Tetragonal AuInAt4 from first principles

AuInAt4 was modelled from AgInAt4 (I-4; itself a constructed crystal) by replacing Ag by Au.

Our DFT code relaxed the cell in r2SCAN, with our DFT code's soft PAW datasets, plane waves to 620 eV, Gaussian smearing of 0.1 eV. That geometry also served for the hybrid HSE06 (VASP). A copy was also relaxed with PBEsol (our DFT code).

Computing times, on virtual CPUs of a shared AMD EPYC server
Method | k-points | One run
r2SCAN (our DFT code) | 7×7×7 | 2.3 min on 2 CPUs
PBEsol (our DFT code) | 7×7×7 | 3 min on 1 CPU
MGGAC (VASP) | 7×7×7 | not given
r2SCAN+SOC (our DFT code) | 7×7×7 | 4.1 min on 6 CPUs
HSE06 (VASP) | 6×6×6 | not given
DD-RSH-CAM (VASP) | 4×4×4 | not given
One run is the wall time to compute the 6-atom cell from scratch, at fixed geometry with those k-points, plus any analysis of its bands, orbitals and charges, which differs between methods. HSE06 (VASP) takes its exact exchange from every second k-point along each axis. One run of DD-RSH-CAM (VASP) leaves out the run for its permittivity.

Spin-orbit coupling splits the 6p bands of At by 2 eV or more, so the gaps, masses and densities of states of a method without it are rough.

data_AuInAt4
_symmetry_space_group_name_H-M 'I-4'
_symmetry_Int_Tables_number 82
_cell_length_a 6.557
_cell_length_b 6.557
_cell_length_c 12.53
_cell_angle_alpha 90
_cell_angle_beta 90
_cell_angle_gamma 90
loop_
_atom_site_label
_atom_site_fract_x
_atom_site_fract_y
_atom_site_fract_z
Au1 0 0 0
In1 0.5 0 0.25
At1 0.2323 0.2402 0.3785

In has 4 At at 2.86 Å.

Property | Method and value
Band gap (eV) | r2SCAN gives 1.19, HSE06 gives 1.67, PBEsol gives 0.62
Formation energy (eV/atom) | r2SCAN gives −0.558, PBEsol gives −0.346
Volume per atom (Å³) | r2SCAN gives 44.90, PBEsol gives 41.46
Bulk modulus (GPa) | PBEsol gives 10
Harmonic-mean electron mass (m_e) | r2SCAN gives 0.201, PBEsol gives 0.110
Harmonic-mean hole mass (m_e) | r2SCAN gives 0.53, PBEsol gives 0.32

In r2SCAN the gap is direct; the valence edge is mainly At p; the conduction edge is mainly At p and In s. MGGAC in the program VASP disagrees on the harmonic-mean hole mass, giving 0.79 m_e. The hybrid DD-RSH-CAM in the program VASP disagrees on the band gap, giving 2.15 eV.

At 0 K, r2SCAN finds no imaginary vibration at the zone centre.